Relaxed point defects in N9Sc8Ca2 (R-3m)

Each is one defect in a periodic cell, named by the atoms that it adds and removes. Nearby atoms may have rearranged, and its site needn't be the most stable one. Unless it was free, the lattice is the bulk crystal's, which may come from another functional.

One interstitial He atom (Ca6HeN27Sc24), relaxed in r2SCAN with the lattice free:
58
Lattice="-4.8349 -2.7915 -0.0722 0.0007 -5.584 -0.039 0.303 -1.668 27.3416" pbc="T T T"
Sc -1.621 -6.521 1.2
Sc -3.233 -3.729 1.202
Sc -0.009 -3.729 1.237
N -3.246 -7.46 2.472
N -1.635 -4.668 2.51
N -0.023 -1.876 2.547
Sc -3.26 -5.607 3.771
Sc -0.036 -5.608 3.806
Sc -1.648 -2.816 3.808
N -1.662 -6.547 5.08
N -3.274 -3.755 5.08
N -0.05 -3.756 5.115
Sc -3.286 -7.486 6.34
Sc -1.676 -4.696 6.377
Sc -0.066 -1.902 6.414
N -3.305 -5.632 7.651
N -0.074 -5.632 7.686
N -1.69 -2.847 7.688
Sc -3.316 -3.782 8.938
Sc -1.704 -6.574 8.961
Sc -0.092 -3.782 8.973
N -3.319 -7.508 10.225
N -1.718 -4.735 10.261
N -0.117 -1.924 10.298
Ca -3.383 -5.639 11.542
Ca -0.083 -5.64 11.58
Ca -1.733 -2.915 11.579
He -1.765 -6.612 12.781
Ca -2.814 -7.181 15.599
Ca -4.385 -4.378 15.586
Ca -1.173 -4.362 15.621
N -4.417 -8.108 16.896
N -2.803 -5.32 16.922
N -1.196 -2.521 16.957
Sc -4.432 -6.256 18.197
Sc -1.207 -6.256 18.222
Sc -2.82 -3.465 18.234
N -2.834 -7.196 19.499
N -4.445 -4.405 19.5
N -1.223 -4.402 19.535
Sc -4.459 -8.136 20.761
Sc -2.847 -5.344 20.798
Sc -1.237 -2.551 20.835
N -4.473 -6.283 22.07
N -1.25 -6.283 22.104
N -2.862 -3.491 22.107
Sc -2.875 -7.223 23.367
Sc -4.487 -4.431 23.369
Sc -1.264 -4.431 23.404
N -4.501 -8.162 24.639
N -2.889 -5.37 24.676
N -1.278 -2.578 24.713
Sc -4.514 -6.309 25.938
Sc -1.291 -6.31 25.973
Sc -2.903 -3.518 25.975
N -2.916 -7.249 27.245
N -4.528 -4.457 27.247
N -1.305 -4.457 27.282
